Relaxed crystal structures

La2PdSn4 (Amm2), relaxed in r2SCAN:
{"group": "Amm2", "cell": {"a": 4.537, "b": 4.542, "c": 18.655}, "sites": [["La", "2a", 0, 0, 0], ["La", "2b", 0.5, 0, 0.2145], ["Pd", "2a", 0, 0, 0.7902], ["Sn", "2a", 0, 0, 0.3679], ["Sn", "2a", 0, 0, 0.65], ["Sn", "2b", 0.5, 0, 0.5541], ["Sn", "2b", 0.5, 0, 0.8669]]}

PdPtSn4 (P4/mmm), relaxed in r2SCAN:
{"group": "P4/mmm", "cell": {"a": 4.582, "c": 6.47}, "sites": [["Pd", "1a", 0, 0, 0], ["Pt", "1d", 0.5, 0.5, 0.5], ["Sn", "4i", 0, 0.5, 0.2495]]}

ScPdSn (F-43m), relaxed in PBEsol:
{"group": "F-43m", "cell": {"a": 6.323}, "sites": [["Sc", "4b", 0.5, 0.5, 0.5], ["Pd", "4c", 0.25, 0.25, 0.25], ["Sn", "4a", 0, 0, 0]]}

YPdSn (P63mc), relaxed in r2SCAN:
{"group": "P6_3mc", "cell": {"a": 4.628, "c": 7.228}, "sites": [["Y", "2a", 0, 0, 0], ["Pd", "2b", "1/3", "2/3", 0.3085], ["Sn", "2b", "1/3", "2/3", 0.7286]]}

YThPd2Sn2 (P3m1), relaxed in r2SCAN:
{"group": "P3m1", "cell": {"a": 4.623, "c": 7.619}, "sites": [["Y", "1a", 0, 0, 0], ["Th", "1a", 0, 0, 0.5004], ["Pd", "1b", "1/3", "2/3", 0.3122], ["Pd", "1c", "2/3", "1/3", 0.8221], ["Sn", "1b", "1/3", "2/3", 0.7404], ["Sn", "1c", "2/3", "1/3", 0.216]]}

YbPdSn2 (Cmcm), relaxed in r2SCAN:
{"group": "Cmcm", "cell": {"a": 4.445, "b": 11.136, "c": 7.313}, "sites": [["Yb", "4c", 0, 0.4271, 0.25], ["Pd", "4c", 0, 0.6979, 0.25], ["Sn", "8f", 0, 0.1381, 0.042]]}

LiPdSn2 (Fm-3m), relaxed in r2SCAN:
{"group": "Fm-3m", "cell": {"a": 6.727}, "sites": [["Pd", "4a", 0, 0, 0], ["Li", "4b", 0.5, 0.5, 0.5], ["Sn", "8c", 0.25, 0.25, 0.25]]}

MgPdPtSn2 (P3m1), relaxed in r2SCAN:
{"group": "P3m1", "cell": {"a": 4.606, "c": 5.386}, "sites": [["Mg", "1a", 0, 0, 0], ["Pd", "1b", "1/3", "2/3", 0.1806], ["Pt", "1c", "2/3", "1/3", 0.8441], ["Sn", "1b", "1/3", "2/3", 0.6766], ["Sn", "1c", "2/3", "1/3", 0.3449]]}

ScRhPdSn2 (P3m1), relaxed in r2SCAN:
{"group": "P3m1", "cell": {"a": 4.584, "c": 5.418}, "sites": [["Sc", "1a", 0, 0, 0], ["Pd", "1b", "1/3", "2/3", 0.1859], ["Rh", "1c", "2/3", "1/3", 0.8597], ["Sn", "1b", "1/3", "2/3", 0.683], ["Sn", "1c", "2/3", "1/3", 0.3644]]}

MgNiPdSn2 (P3m1), relaxed in r2SCAN:
{"group": "P3m1", "cell": {"a": 4.508, "c": 5.263}, "sites": [["Mg", "1a", 0, 0, 0], ["Pd", "1b", "1/3", "2/3", 0.1773], ["Ni", "1c", "2/3", "1/3", 0.8505], ["Sn", "1b", "1/3", "2/3", 0.6819], ["Sn", "1c", "2/3", "1/3", 0.3553]]}

MgPd2Sn2 (P3m1), relaxed in r2SCAN:
{"group": "P3m1", "cell": {"a": 4.528, "c": 11.087}, "sites": [["Sn", "1a", 0, 0, 0], ["Pd", "1b", "1/3", "2/3", 0.0756], ["Mg", "1c", "2/3", "1/3", 0.1661], ["Sn", "1b", "1/3", "2/3", 0.3196], ["Pd", "1c", "2/3", "1/3", 0.415], ["Sn", "1a", 0, 0, 0.4949], ["Sn", "1c", "2/3", "1/3", 0.6649], ["Pd", "1a", 0, 0, 0.7459], ["Mg", "1b", "1/3", "2/3", 0.8263], ["Pd", "1c", "2/3", "1/3", 0.9123]]}
